Relaxed structures: R3c BiAlO3(11-20) on Pm-3m Na3OCl(110)

2 cells of BiAlO3(11-20) on 3 of Na3OCl(110), with [2-201] along [1-11]; the film is strained by +1.5% and +0.4% in the plane and −0.4% along its normal. The learned potential PET-MAD placed the film on the substrate, for up to three pairs of terminations. DFT then relaxed up to 6 Å on each side of the interface, with the rest of the substrate held and the rest of the film rigid, and the same atoms of each slab alone.

The interface (28 Al, 28 Bi, 18 Cl, 54 Na and 102 O atoms), relaxed in r2SCAN+rVV10:
230
Lattice="4.4327 6.2688 0 -8.8654 6.2688 0 0 0 51.2" pbc="T T F"
Na -2.212 1.95 6.652
Na -6.645 8.219 6.652
Na -2.212 8.219 6.652
Na -4.428 5.987 7.498
Na 0.005 5.987 7.498
Na -4.428 12.255 7.498
Cl -4.43 3.15 7.693
Cl 0.003 3.15 7.693
O -6.646 6.33 7.668
O -2.213 6.33 7.668
O 2.22 6.33 7.668
Cl -4.429 9.419 7.693
Na -2.213 4.523 9.018
Na 2.22 4.523 9.018
Na -2.213 10.792 9.018
Na -6.651 7.558 9.502
Na -2.218 7.558 9.502
Na 2.214 7.558 9.502
O -2.215 3.117 10.777
Na -4.43 3.158 10.782
Na 0.003 3.158 10.782
O -6.647 9.385 10.777
Na -4.43 9.427 10.782
O -2.215 9.385 10.777
Cl -4.435 6.247 10.874
Cl -0.003 6.247 10.874
Cl -4.435 12.516 10.874
Na -2.216 1.567 12.374
Na -6.649 4.702 12.374
Na -2.216 4.702 12.374
Na 2.216 4.702 12.374
Na -6.649 7.836 12.374
Na -2.216 7.836 12.374
Na 0 0 13.941
Cl -4.433 3.134 13.941
Cl 0 3.134 13.941
O -6.649 6.269 13.941
Na -4.433 6.269 13.941
O -2.216 6.269 13.941
Na 0 6.269 13.941
O 2.216 6.269 13.941
Cl -4.433 9.403 13.941
Na -2.216 1.567 15.508
Na -6.649 4.702 15.508
Na -2.216 4.702 15.508
Na 2.216 4.702 15.508
Na -6.649 7.836 15.508
Na -2.216 7.836 15.508
Cl 0 0 17.075
Na -4.433 3.134 17.075
O -2.216 3.134 17.075
Na 0 3.134 17.075
O 2.216 3.134 17.075
Cl -4.433 6.269 17.075
Cl 0 6.269 17.075
Na -4.433 9.403 17.075
O -2.216 9.403 17.075
Na -2.216 1.567 18.642
Na -6.649 4.702 18.642
Na -2.216 4.702 18.642
Na 2.216 4.702 18.642
Na -6.649 7.836 18.642
Na -2.216 7.836 18.642
Cl -4.349 9.351 20.046
Na -4.44 6.209 20.052
Na -0.009 6.592 20.145
Na -0.016 0.037 20.218
Cl -0.189 3.023 20.203
O -2.194 6.221 20.163
O -6.668 6.283 20.23
Cl -0.054 9.423 20.154
O 2.199 6.255 20.289
Na -2.129 4.528 21.688
Na 1.47 4.644 21.674
Na -6.529 4.65 21.729
Na -2.451 7.668 21.763
Na -6.631 7.782 22.003
Na 2.449 7.635 22.188
Na -4.717 10.113 22.624
Cl -4.3 5.793 22.747
Cl -0.011 6.655 22.953
O 2.182 3.405 23.334
O -2.65 9.239 23.254
Cl -8.577 6.347 23.438
Na -0.223 9.259 23.7
O -2.107 3.32 23.869
Na 0.297 2.759 24.227
Na -1.858 5.78 24.517
Na 1.898 5.225 24.789
Na -5.168 5.749 25.087
Bi -3.303 9.198 25.208
O -3.358 7.095 25.653
O -1.343 9.857 25.684
O -0.191 4.582 25.868
O 1.95 7.363 25.907
Bi -2.185 3.237 25.962
O -0.416 2.238 26.925
O -4.893 5.532 27.261
Al 0.549 3.783 27.355
O 1.874 5.306 27.381
Bi 0.059 6.657 27.364
Al 2.966 6.96 27.394
Al -3.608 6.993 27.457
Al -1.365 10.021 27.472
Bi -6.759 6.762 27.644
O -2.426 8.476 27.654
O -4.968 7.796 28.386
O -0.392 4.744 28.535
O 4.237 6.315 28.476
O -2.517 11.013 28.522
O 1.649 2.994 28.59
O 1.825 7.632 28.604
O -0.113 9.473 28.584
O -2.708 6.125 28.747
O -0.456 7.06 29.712
Bi 1.994 4.991 29.797
O -4.938 10.172 29.846
Bi -4.453 5.046 29.886
Al -1.423 5.322 29.919
O -7.022 7.014 29.88
Bi -2.314 8.242 29.937
Al -5.774 8.528 29.864
Al 0.834 8.475 29.89
Al -3.724 11.515 29.858
Bi -0.129 1.94 30.03
O -2.576 3.847 30.17
O 4.008 6.27 31.088
O -0.492 9.313 31.12
O 1.872 3.064 31.2
O -0.179 4.765 31.199
O -4.657 7.879 31.194
O -2.408 6.287 31.307
O 1.729 7.757 31.377
O -2.749 10.904 31.359
O -0.417 2.311 32.363
O -4.85 5.446 32.363
Bi -2.408 3.444 32.572
Al 0.789 3.745 32.563
Bi -6.84 6.579 32.572
Bi -0.191 6.578 32.558
Al -3.644 6.879 32.563
Al 3.005 6.879 32.564
Bi -4.624 9.712 32.558
Al -1.427 10.014 32.564
O 1.797 5.447 32.763
O -2.636 8.581 32.763
O -0.514 4.629 33.747
O -4.947 7.763 33.747
O 4.262 6.308 33.832
O -0.171 9.442 33.832
O 1.705 3.062 34.044
O -2.728 6.196 34.044
O 2.045 7.876 33.959
O -2.388 11.011 33.959
O -0.417 7.013 35.028
O -4.85 10.147 35.028
Bi -0.191 1.876 35.223
Bi -4.624 5.01 35.223
Bi 2.025 5.011 35.237
Al -1.428 5.312 35.229
Bi -2.407 8.146 35.237
Al -5.86 8.446 35.229
Al 0.789 8.447 35.229
Al -3.644 11.581 35.229
O -2.636 3.88 35.428
O -7.068 7.014 35.428
O 3.919 6.196 36.412
O -0.514 9.33 36.412
O -0.171 4.74 36.497
O -4.604 7.875 36.497
O 2.045 3.175 36.624
O -2.388 6.309 36.624
O 1.705 7.764 36.709
O -2.728 10.898 36.709
O -0.417 2.311 37.694
O -4.85 5.446 37.694
Bi -2.408 3.444 37.903
Al 0.789 3.745 37.894
Bi -6.84 6.579 37.903
Bi -0.191 6.578 37.889
Al -3.644 6.879 37.894
Al 3.005 6.879 37.895
Bi -4.624 9.712 37.889
Al -1.427 10.014 37.895
O 1.797 5.447 38.093
O -2.636 8.581 38.093
O -0.514 4.629 39.078
O -4.947 7.763 39.078
O 4.206 6.273 39.186
O -0.226 9.407 39.186
O 2.031 7.871 39.279
O -2.402 11.006 39.279
O 1.703 3.08 39.399
O -2.73 6.215 39.399
O -0.413 7.031 40.283
O -4.846 10.165 40.283
Bi 2.15 5.092 40.44
Bi -2.282 8.227 40.44
Bi -0.13 1.877 40.529
Bi -4.562 5.012 40.529
Al -1.416 5.315 40.57
Al -5.849 8.45 40.57
Al 0.837 8.446 40.609
Al -3.596 11.581 40.609
O -2.63 3.877 40.734
O -7.062 7.012 40.734
O -0.062 4.869 41.746
O -4.494 8.004 41.746
O 3.959 6.144 41.809
O -0.474 9.279 41.809
O 2.194 3.136 42.05
O -2.239 6.271 42.05
O 1.642 7.625 42.031
O -2.791 10.759 42.031
O -0.305 2.373 42.816
O -4.738 5.507 42.816
Al 0.809 3.827 42.986
Al -3.624 6.961 42.986
Al 2.853 6.765 43.071
Al -1.579 9.9 43.071
Bi -0.126 6.437 43.332
Bi -4.559 9.571 43.332
O 1.844 5.317 43.423
O -2.589 8.451 43.423
Bi -2.095 3.242 43.693
Bi -6.528 6.376 43.693
O -0.376 4.442 44.314
O -4.809 7.577 44.314
O -1.923 1.381 44.579
O -6.356 4.516 44.579

The strained slab of R3c BiAlO3(11-20) alone (28 Al, 28 Bi and 84 O atoms), relaxed in r2SCAN+rVV10:
140
Lattice="4.4327 6.2688 0 -8.8654 6.2688 0 0 0 32" pbc="T T F"
O 0.289 4.518 6.657
O -4.142 7.652 6.657
O 1.811 7.585 6.936
O -2.622 10.719 6.937
Bi 0.106 6.363 7.567
Bi -4.327 9.497 7.567
O -0.37 2.161 7.806
O -4.803 5.295 7.806
Bi -2.367 3.293 7.916
Bi -6.801 6.427 7.916
Al 0.633 3.609 8.149
Al -3.8 6.743 8.149
Al 3.024 6.957 8.244
Al -1.408 10.091 8.244
O 1.913 5.505 8.425
O -2.518 8.639 8.425
O -0.56 4.466 9.215
O -4.992 7.601 9.215
O -0.007 9.378 9.159
O -4.44 12.512 9.159
O 1.758 2.987 9.402
O -2.675 6.121 9.402
O -2.258 1.72 9.508
O -6.69 4.854 9.508
O -0.409 7.001 10.493
O -4.841 10.136 10.493
Al -1.377 5.295 10.62
Al -5.809 8.429 10.62
Bi 2.094 4.996 10.688
Bi -2.338 8.13 10.687
Al 0.803 8.438 10.665
Al -3.629 11.573 10.665
Bi -0.057 1.961 10.793
Bi -4.489 5.095 10.793
O -2.634 3.881 10.951
O -7.067 7.016 10.951
O 3.902 6.213 11.813
O -0.531 9.348 11.813
O 1.977 3.127 12.031
O -0.193 4.729 11.958
O -2.455 6.262 12.031
O -4.626 7.863 11.958
O 1.676 7.76 12.185
O -2.756 10.894 12.185
O -0.42 2.301 13.135
O -4.852 5.436 13.135
Bi -2.41 3.434 13.344
Al 0.787 3.735 13.336
Bi -6.843 6.569 13.344
Bi -0.194 6.568 13.33
Al -3.646 6.87 13.336
Al 3.003 6.869 13.336
Bi -4.627 9.702 13.33
Al -1.43 10.004 13.336
O 1.795 5.437 13.535
O -2.638 8.571 13.535
O -0.517 4.619 14.519
O -4.949 7.753 14.519
O 4.259 6.298 14.604
O -0.173 9.432 14.604
O 2.043 7.866 14.732
O -2.39 11.001 14.732
O 1.702 3.052 14.816
O -2.731 6.187 14.816
O -0.42 7.003 15.801
O -4.852 10.137 15.801
Bi -0.194 1.866 15.996
Bi -4.627 5.001 15.996
Bi 2.023 5.002 16.01
Al -1.43 5.302 16.002
Bi -2.41 8.136 16.01
Al -5.863 8.437 16.002
Al 0.787 8.437 16.001
Al -3.646 11.571 16.001
O -2.638 3.87 16.201
O -7.071 7.004 16.201
O 3.916 6.186 17.184
O -0.516 9.32 17.184
O -0.173 4.731 17.27
O -4.606 7.865 17.27
O 2.043 3.165 17.397
O -2.39 6.299 17.397
O 1.702 7.754 17.482
O -2.731 10.888 17.482
O -0.42 2.301 18.466
O -4.852 5.436 18.466
Bi -2.41 3.434 18.675
Al 0.787 3.735 18.666
Bi -6.843 6.569 18.675
Bi -0.194 6.568 18.661
Al -3.646 6.87 18.666
Al 3.003 6.869 18.667
Bi -4.627 9.702 18.661
Al -1.43 10.004 18.667
O 1.795 5.437 18.866
O -2.638 8.571 18.866
O -0.517 4.619 19.85
O -4.949 7.753 19.85
O 4.204 6.263 19.958
O -0.229 9.397 19.958
O 2.029 7.861 20.052
O -2.404 10.996 20.052
O 1.701 3.07 20.172
O -2.732 6.205 20.172
O -0.415 7.021 21.055
O -4.848 10.155 21.055
Bi 2.148 5.083 21.213
Bi -2.285 8.217 21.213
Bi -0.132 1.868 21.301
Bi -4.565 5.002 21.301
Al -1.419 5.305 21.342
Al -5.851 8.44 21.342
Al 0.835 8.436 21.381
Al -3.598 11.571 21.381
O -2.632 3.868 21.507
O -7.065 7.002 21.507
O -0.064 4.86 22.519
O -4.497 7.994 22.519
O 3.956 6.135 22.581
O -0.476 9.269 22.581
O 2.191 3.126 22.822
O -2.241 6.261 22.822
O 1.639 7.615 22.803
O -2.794 10.749 22.803
O -0.308 2.363 23.588
O -4.741 5.497 23.588
Al 0.806 3.817 23.759
Al 2.851 6.756 23.844
Al -3.626 6.951 23.759
Al -1.582 9.89 23.844
Bi -0.129 6.427 24.105
Bi -4.561 9.561 24.105
O 1.842 5.307 24.195
O -2.591 8.441 24.195
Bi -2.098 3.232 24.465
Bi -6.531 6.367 24.465
O -0.379 4.432 25.087
O -4.811 7.567 25.087
O -1.926 1.371 25.351
O -6.358 4.506 25.351

The interface (28 Al, 28 Bi, 18 Cl, 54 Na and 102 O atoms), relaxed in r2SCAN+rVV10:
230
Lattice="4.4327 6.2688 0 -8.8654 6.2688 0 0 0 51.2" pbc="T T F"
Na -2.212 1.95 6.694
Na -6.645 8.219 6.694
Na -2.212 8.219 6.694
Na -4.428 5.987 7.54
Na 0.005 5.987 7.54
Na -4.428 12.255 7.54
Cl -4.43 3.15 7.735
Cl 0.003 3.15 7.735
O -6.646 6.33 7.71
O -2.213 6.33 7.71
O 2.22 6.33 7.71
Cl -4.429 9.419 7.735
Na -2.213 4.523 9.06
Na 2.22 4.523 9.06
Na -2.213 10.792 9.06
Na -6.651 7.558 9.544
Na -2.218 7.558 9.544
Na 2.214 7.558 9.544
O -2.215 3.117 10.819
Na -4.43 3.158 10.824
Na 0.003 3.158 10.824
O -6.647 9.385 10.819
Na -4.43 9.427 10.824
O -2.215 9.385 10.819
Cl -4.435 6.247 10.917
Cl -0.003 6.247 10.917
Cl -4.435 12.516 10.917
Na -2.216 1.567 12.416
Na -6.649 4.702 12.416
Na -2.216 4.702 12.416
Na 2.216 4.702 12.416
Na -6.649 7.836 12.416
Na -2.216 7.836 12.416
Na 0 0 13.983
Cl -4.433 3.134 13.983
Cl 0 3.134 13.983
O -6.649 6.269 13.983
Na -4.433 6.269 13.983
O -2.216 6.269 13.983
Na 0 6.269 13.983
O 2.216 6.269 13.983
Cl -4.433 9.403 13.983
Na -2.216 1.567 15.55
Na -6.649 4.702 15.55
Na -2.216 4.702 15.55
Na 2.216 4.702 15.55
Na -6.649 7.836 15.55
Na -2.216 7.836 15.55
Cl 0 0 17.117
Na -4.433 3.134 17.117
O -2.216 3.134 17.117
Na 0 3.134 17.117
O 2.216 3.134 17.117
Cl -4.433 6.269 17.117
Cl 0 6.269 17.117
Na -4.433 9.403 17.117
O -2.216 9.403 17.117
Na -2.216 1.567 18.685
Na -6.649 4.702 18.685
Na -2.216 4.702 18.685
Na 2.216 4.702 18.685
Na -6.649 7.836 18.685
Na -2.216 7.836 18.685
Cl -4.248 3.106 20.142
Na -0.011 0.317 20.243
Na -4.463 6.138 20.24
O -2.225 6.249 20.216
Na 0.025 6.271 20.228
Cl -4.619 9.292 20.216
O 2.254 6.243 20.338
O -6.682 6.268 20.258
Cl 0.01 3.147 20.44
Na -2.092 4.568 21.663
Na -2.877 10.933 21.665
Na -2.444 7.814 21.788
Na -6.419 7.648 22.034
Na 2.485 4.711 22.11
Na 2.179 7.658 22.081
Na -4.644 3.328 22.855
Cl -0.107 6.199 22.954
O -2.298 9.524 23.138
Cl 0.119 0.282 23.216
Cl -4.312 6.139 23.188
O -2.457 3.141 23.588
Na -0.029 2.838 23.954
O 2.24 3.479 24.334
Na -2.08 5.514 24.465
Na -3.604 8.601 24.574
Na -6.822 4.867 24.696
Na 0.906 5.247 25.141
Bi -2.941 2.949 25.618
O -0.991 3.877 25.858
O 1.583 7.165 25.863
O -4.947 7.689 26.191
O -4.096 10.614 26.232
O -2.071 8.939 26.279
Bi -5.936 9.605 26.308
Al -2.783 10.174 27.435
O 0.535 5.319 27.47
O -6.223 5.366 27.503
Bi -1.696 7.301 27.488
Al -0.55 3.908 27.605
Al -5.179 6.737 27.623
Al 1.54 6.778 27.623
Bi 0.139 0.847 27.657
O -1.684 2.165 27.72
O 2.913 6.009 28.522
O 0.559 2.866 28.623
O -3.685 6.434 28.57
O -1.639 4.618 28.843
O 0.388 7.61 28.765
O -5.964 7.852 28.772
O -1.944 8.949 28.783
O -3.859 10.576 28.951
O -8.232 6.81 29.765
O -3.9 3.772 29.965
Al 3.714 5.296 30.041
Al -2.954 5.399 29.973
Al -7.255 8.526 30.033
Bi -2.097 2.505 30.067
Bi -4.261 8.576 30.085
Al -0.676 8.554 30.093
Bi -6.521 5.388 30.185
Bi 0.09 5.474 30.168
O -1.621 6.836 30.307
O -6.069 9.982 30.338
O -1.655 4.431 31.326
O 2.826 6.306 31.343
O -6.165 7.489 31.31
O 0.548 7.855 31.439
O -1.654 9.479 31.384
O 0.558 2.866 31.495
O -3.877 6.027 31.497
O -3.827 11.072 31.476
O 0.577 5.303 32.541
O -3.856 8.437 32.541
Bi 0.092 0.669 32.736
Bi -4.341 3.803 32.736
Al -0.69 3.783 32.742
Al -5.122 6.917 32.742
Al 1.527 6.918 32.742
Al -2.906 10.052 32.742
Bi 2.309 3.804 32.75
Bi -2.124 6.938 32.75
O -1.638 2.167 32.941
O -6.07 5.301 32.941
O 2.794 5.984 33.925
O -1.638 9.118 33.925
O -1.647 4.777 34.01
O -6.08 7.911 34.01
O 0.57 3.21 34.138
O -3.862 6.345 34.138
O 0.578 7.553 34.222
O -3.855 10.688 34.222
O -3.856 3.735 35.207
O -8.288 6.87 35.207
Bi -2.124 2.236 35.416
Al 1.527 2.216 35.407
Bi -6.557 5.371 35.416
Al -2.906 5.351 35.407
Bi 0.092 5.37 35.402
Al 3.743 5.35 35.408
Bi -4.341 8.505 35.402
Al -0.69 8.485 35.408
O -1.638 6.868 35.606
O -6.07 10.003 35.606
O -1.638 4.416 36.59
O -6.071 7.551 36.59
O 2.785 6.344 36.676
O -1.647 9.479 36.676
O 0.57 7.912 36.803
O -3.862 11.046 36.803
O 0.578 2.852 36.888
O -3.855 5.986 36.888
O 0.577 5.303 37.872
O -3.856 8.437 37.872
Bi 0.092 0.669 38.067
Bi -4.341 3.803 38.067
Al -0.69 3.783 38.073
Bi 2.309 3.804 38.081
Al -5.122 6.917 38.073
Bi -2.124 6.938 38.081
Al 1.527 6.918 38.072
Al -2.906 10.052 38.072
O -1.638 2.167 38.272
O -6.07 5.301 38.272
O 2.794 5.984 39.256
O -1.638 9.118 39.256
O -1.639 4.694 39.387
O -6.072 7.829 39.387
O 0.604 3.217 39.481
O -3.829 6.351 39.481
O 0.566 7.548 39.539
O -3.867 10.683 39.539
O -3.892 3.809 40.412
O -8.325 6.944 40.412
Bi -2.078 2.454 40.572
Bi -6.511 5.588 40.572
Bi 0.127 5.455 40.71
Bi -4.306 8.589 40.71
Al 3.727 5.385 40.765
Al -0.706 8.52 40.765
Al 1.477 2.296 40.86
Al -2.956 5.431 40.86
O -1.594 6.844 40.993
O -6.027 9.978 40.993
O -1.798 4.329 41.989
O -6.231 7.463 41.989
O 0.708 8.199 42.008
O -3.724 11.334 42.008
O 2.864 6.291 42.205
O -1.568 9.426 42.205
O 0.432 2.744 42.34
O -4.001 5.878 42.34
O 0.381 5.711 42.973
O -4.052 8.846 42.973
Al -0.871 3.512 43.328
Al -5.304 6.646 43.328
Al 1.454 7.151 43.261
Al -2.979 10.285 43.261
Bi 0.142 0.53 43.47
Bi -4.291 3.665 43.47
O -1.625 1.942 43.848
O -6.058 5.076 43.848
Bi -1.395 6.437 43.953
Bi -5.828 9.571 43.953
O 0.199 7.761 44.515
O -4.234 10.895 44.515
O -1.163 4.524 44.726
O -5.596 7.658 44.726

The strained slab of R3c BiAlO3(11-20) alone (28 Al, 28 Bi and 84 O atoms), relaxed in r2SCAN+rVV10:
140
Lattice="4.4327 6.2688 0 -8.8654 6.2688 0 0 0 32" pbc="T T F"
O -1.315 3.622 6.646
O -1.932 9.241 6.668
O -4.549 7.487 6.969
O 0.451 7.537 6.972
Bi -5.836 9.184 7.183
O -4.315 10.502 7.207
Bi -1.682 7.357 7.333
Bi -3.187 3.259 7.451
O 0.921 4.934 7.808
Al -2.748 10.054 8.037
Al -0.365 3.837 8.112
Bi 0.124 0.509 8.278
O -1.926 1.728 8.319
O -6.357 5.34 8.267
Al -5.097 6.517 8.307
Al 1.41 6.529 8.255
O 0.486 2.606 9.175
O 2.95 5.771 9.242
O -5.891 7.948 9.155
O -1.854 8.592 9.155
O -1.564 4.48 9.318
O -3.894 6.087 9.477
O 0.458 7.078 9.661
O -3.742 10.295 9.68
O -3.831 3.38 10.389
O -8.093 6.594 10.35
Al -2.908 5.059 10.611
Al -0.715 8.179 10.603
Al -7.236 8.307 10.613
Bi -4.141 8.219 10.719
Al -5.105 11.245 10.697
Bi -2.105 2.011 10.786
Bi -6.455 5.067 10.816
Bi 0.083 5.135 10.805
O -1.633 6.528 11.04
O -6.066 9.728 10.987
O -6.023 7.229 11.825
O -1.664 4.061 11.912
O -1.641 9.166 11.927
O 2.862 6.045 11.969
O 0.601 2.55 12.125
O 0.6 7.62 12.139
O -3.813 10.815 12.145
O -3.837 5.64 12.187
O 0.613 4.991 13.168
O -3.82 8.126 13.168
Bi 0.128 0.357 13.363
Bi -4.305 3.491 13.363
Al -0.654 3.471 13.369
Bi 2.345 3.492 13.377
Al -5.087 6.606 13.369
Bi -2.088 6.627 13.377
Al 1.563 6.606 13.369
Al -2.87 9.741 13.369
O -1.602 1.855 13.568
O -6.034 4.989 13.568
O -1.611 4.465 14.637
O 2.83 5.672 14.552
O -6.044 7.6 14.637
O -1.603 8.806 14.552
O 0.606 2.899 14.764
O -3.826 6.033 14.764
O 0.614 7.242 14.849
O -3.819 10.376 14.849
O -3.82 3.424 15.834
O -8.252 6.558 15.834
Bi -2.088 1.925 16.043
Al -2.87 5.039 16.034
Bi -6.521 5.059 16.043
Bi 0.128 5.059 16.029
Al -7.303 8.174 16.034
Bi -4.305 8.193 16.029
Al -0.654 8.173 16.035
Al -5.087 11.307 16.035
O -1.602 6.557 16.233
O -6.034 9.691 16.233
O -1.603 4.105 17.218
O -6.035 7.239 17.218
O 2.821 6.033 17.303
O -1.611 9.167 17.303
O 0.606 7.6 17.43
O -3.826 10.735 17.43
O 0.614 2.54 17.515
O -3.819 5.675 17.515
O 0.613 4.991 18.499
O -3.82 8.126 18.499
Bi 0.128 0.357 18.694
Bi -4.305 3.491 18.694
Al -0.654 3.471 18.7
Bi 2.345 3.492 18.708
Al -5.087 6.606 18.7
Bi -2.088 6.627 18.708
Al 1.563 6.606 18.7
Al -2.87 9.741 18.7
O -1.602 1.855 18.899
O -6.034 4.989 18.899
O 2.83 5.672 19.883
O -1.603 8.806 19.883
O -1.603 4.383 20.014
O -6.036 7.517 20.014
O 0.64 2.905 20.108
O -3.793 6.04 20.108
O 0.602 7.237 20.166
O -3.831 10.371 20.166
O -3.856 3.498 21.039
O -8.289 6.632 21.039
Bi -2.042 2.142 21.198
Bi -6.475 5.277 21.198
Bi 0.162 5.143 21.337
Bi -4.27 8.278 21.337
Al -0.67 8.208 21.392
Al -5.103 11.343 21.392
Al -2.92 5.119 21.487
Al -7.353 8.253 21.487
O -1.558 6.532 21.62
O -5.991 9.667 21.62
O -1.762 4.018 22.616
O -6.195 7.152 22.616
O 0.744 7.888 22.635
O -3.688 11.022 22.635
O 2.9 5.98 22.831
O -1.533 9.114 22.831
O 0.468 2.432 22.967
O -3.965 5.567 22.967
O 0.417 5.4 23.6
O -4.016 8.534 23.6
Al 1.49 6.839 23.888
Al -2.943 9.973 23.888
Al -0.835 3.2 23.955
Al -5.268 6.334 23.955
Bi -4.255 3.353 24.097
Bi -8.688 6.488 24.097
O -1.589 1.631 24.475
O -6.022 4.765 24.475
Bi -1.36 6.125 24.58
Bi -5.792 9.259 24.58
O 0.235 7.449 25.142
O -4.198 10.584 25.142
O -1.127 4.212 25.353
O -5.56 7.347 25.353

The interface (28 Al, 28 Bi, 18 Cl, 54 Na and 102 O atoms), relaxed in r2SCAN+rVV10:
230
Lattice="4.4327 6.2688 0 -8.8654 6.2688 0 0 0 51.2" pbc="T T F"
Na -2.212 1.95 6.756
Na -6.645 8.219 6.756
Na -2.212 8.219 6.756
Na -4.428 5.987 7.602
Na 0.005 5.987 7.602
Na -4.428 12.255 7.602
Cl -4.43 3.15 7.797
Cl 0.003 3.15 7.797
O -6.646 6.33 7.772
O -2.213 6.33 7.772
O 2.22 6.33 7.772
Cl -4.429 9.419 7.797
Na -2.213 4.523 9.122
Na 2.22 4.523 9.122
Na -2.213 10.792 9.122
Na -6.651 7.558 9.606
Na -2.218 7.558 9.606
Na 2.214 7.558 9.606
O -2.215 3.117 10.881
Na -4.43 3.158 10.886
Na 0.003 3.158 10.886
O -6.647 9.385 10.881
Na -4.43 9.427 10.886
O -2.215 9.385 10.881
Cl -4.435 6.247 10.979
Cl -0.003 6.247 10.979
Cl -4.435 12.516 10.979
Na -2.216 1.567 12.478
Na -6.649 4.702 12.478
Na -2.216 4.702 12.478
Na 2.216 4.702 12.478
Na -6.649 7.836 12.478
Na -2.216 7.836 12.478
Na 0 0 14.045
Cl -4.433 3.134 14.045
Cl 0 3.134 14.045
O -6.649 6.269 14.045
Na -4.433 6.269 14.045
O -2.216 6.269 14.045
Na 0 6.269 14.045
O 2.216 6.269 14.045
Cl -4.433 9.403 14.045
Na -2.216 1.567 15.613
Na -6.649 4.702 15.613
Na -2.216 4.702 15.613
Na 2.216 4.702 15.613
Na -6.649 7.836 15.613
Na -2.216 7.836 15.613
Cl 0 0 17.18
Na -4.433 3.134 17.18
O -2.216 3.134 17.18
Na 0 3.134 17.18
O 2.216 3.134 17.18
Cl -4.433 6.269 17.18
Cl 0 6.269 17.18
Na -4.433 9.403 17.18
O -2.216 9.403 17.18
Na -2.216 1.567 18.747
Na -6.649 4.702 18.747
Na -2.216 4.702 18.747
Na 2.216 4.702 18.747
Na -6.649 7.836 18.747
Na -2.216 7.836 18.747
Cl -4.41 9.373 20.168
Na -0.027 0.163 20.264
Na 0.015 6.243 20.332
O -6.683 6.266 20.303
O 2.203 6.28 20.334
Cl -0.074 3.155 20.352
Na -4.451 6.16 20.39
O -2.202 6.243 20.364
Cl -0.013 9.374 20.404
Na -2.253 8.016 21.643
Na -2.488 10.837 21.701
Na 2.389 4.581 21.792
Na -6.699 7.774 21.981
Na 2.207 7.808 22.038
Na -2.065 4.822 22.118
Cl -0.122 0.156 23.143
Cl -4.563 6.033 23.185
O -2.411 9.323 23.419
O -6.562 9.442 23.495
Cl 0.178 6.577 23.583
Na -4.601 3.269 23.702
O -2.149 3.308 23.888
Na -4.571 8.737 23.889
Na 0.271 2.777 24.101
Na -7 5.011 24.374
Na -2.293 7.375 24.456
Na 2.337 4.962 24.735
Bi -2.236 3.491 25.902
O -4.368 3.737 26.034
O -2.075 5.705 26.041
O -4.231 7.656 26.11
O 0.386 4.124 26.166
O -3.76 11.774 26.177
Bi -0.082 6.009 27.022
O 0.728 1.62 27.132
Al -3.022 6.821 27.092
O 2.844 4.71 27.218
Bi -6.448 6.472 27.225
O -1.752 8.062 27.28
Bi -4.164 9.591 27.298
Al 1.447 3.296 27.391
Al 3.998 6.278 27.425
Al -0.628 9.384 27.491
O -5.956 8.592 28.342
O -5.916 4.359 28.443
O 2.922 7.226 28.531
O -1.461 5.555 28.566
O -3.786 6.899 28.709
O 0.558 8.915 28.698
O -8.136 5.768 28.753
O 0.702 3.925 28.857
O -3.674 9.388 29.629
O 0.743 6.323 29.842
Al 1.633 7.965 29.808
Bi 0.188 1.669 29.933
Al -0.554 4.76 29.945
Bi -1.95 7.714 29.927
Al -4.993 7.918 29.905
Al -2.723 11.024 29.947
Bi -4.159 4.729 29.986
Bi 2.425 4.917 30.02
O -1.507 3.143 30.162
O -5.92 6.305 30.171
O 2.987 6.948 31.133
O -1.455 10.076 31.071
O -1.509 5.752 31.221
O -5.896 8.906 31.193
O -3.674 7.311 31.296
O 0.724 4.212 31.381
O 0.759 8.559 31.419
O -3.674 11.608 31.448
O 0.745 1.571 32.401
O -3.688 4.705 32.401
Bi -1.956 3.206 32.61
Al 1.695 3.186 32.602
Bi -6.389 6.34 32.61
Al -2.738 6.32 32.602
Bi 0.259 6.34 32.596
Al 3.911 6.32 32.602
Bi -4.173 9.474 32.596
Al -0.522 9.454 32.602
O 2.963 4.703 32.801
O -1.47 7.838 32.801
O -1.471 5.386 33.785
O -5.903 8.52 33.785
O 2.953 7.314 33.87
O -1.48 10.448 33.87
O -3.695 2.612 33.997
O -8.127 5.747 33.997
O 0.746 3.821 34.082
O -3.687 6.956 34.082
O 0.745 6.272 35.066
O -3.688 9.406 35.066
Bi 0.259 1.638 35.261
Bi -4.173 4.773 35.261
Al -0.522 4.753 35.267
Bi 2.477 4.773 35.275
Al -4.955 7.887 35.267
Bi -1.956 7.908 35.275
Al 1.695 7.887 35.267
Al -2.738 11.022 35.267
O -1.47 3.136 35.466
O -5.902 6.27 35.466
O -1.48 5.747 36.536
O 2.962 6.953 36.45
O -5.912 8.881 36.536
O -1.471 10.088 36.45
O 0.738 4.18 36.663
O -3.695 7.314 36.663
O 0.746 8.523 36.747
O -3.687 11.657 36.747
O 0.745 1.571 37.732
O -3.688 4.705 37.732
Bi -1.956 3.206 37.941
Al 1.695 3.186 37.932
Bi -6.389 6.34 37.941
Al -2.738 6.32 37.932
Bi 0.259 6.34 37.927
Al 3.911 6.32 37.933
Bi -4.173 9.474 37.927
Al -0.522 9.454 37.933
O 2.963 4.703 38.132
O -1.47 7.838 38.132
O -1.471 5.386 39.116
O -5.903 8.52 39.116
O -1.48 1.075 39.184
O -5.912 4.209 39.184
O -3.699 2.633 39.314
O -8.131 5.768 39.314
O 0.759 3.81 39.452
O -3.674 6.944 39.452
O 0.698 6.291 40.317
O -3.735 9.426 40.317
Bi 0.206 1.563 40.554
Bi -4.226 4.698 40.554
Al -0.514 4.821 40.649
Bi 2.461 4.76 40.599
Bi -1.972 7.894 40.599
Al 1.635 7.874 40.606
Al -4.947 7.956 40.649
Al -2.798 11.008 40.606
O -1.422 3.182 40.875
O -5.854 6.316 40.875
O 2.87 6.966 41.706
O -1.563 10.1 41.706
O -1.58 5.834 41.824
O -6.013 8.968 41.824
O 0.764 8.615 42.009
O -3.669 11.749 42.009
O 0.77 4.332 42.134
O -3.662 7.466 42.134
Al 1.558 3.049 43.084
Al -2.875 6.183 43.084
O 0.417 1.677 43.232
Bi -2.135 3.321 43.189
O -4.016 4.812 43.232
Bi -6.568 6.455 43.189
Al 3.429 6.857 43.409
Al -1.004 9.991 43.409
Bi 0.016 6.691 43.744
Bi -4.417 9.825 43.744
O 3.416 5.284 44.073
O -1.017 8.418 44.073
O 2.224 7.798 44.313
O -2.209 10.933 44.313
O -1.855 5.912 44.46
O -6.287 9.046 44.46
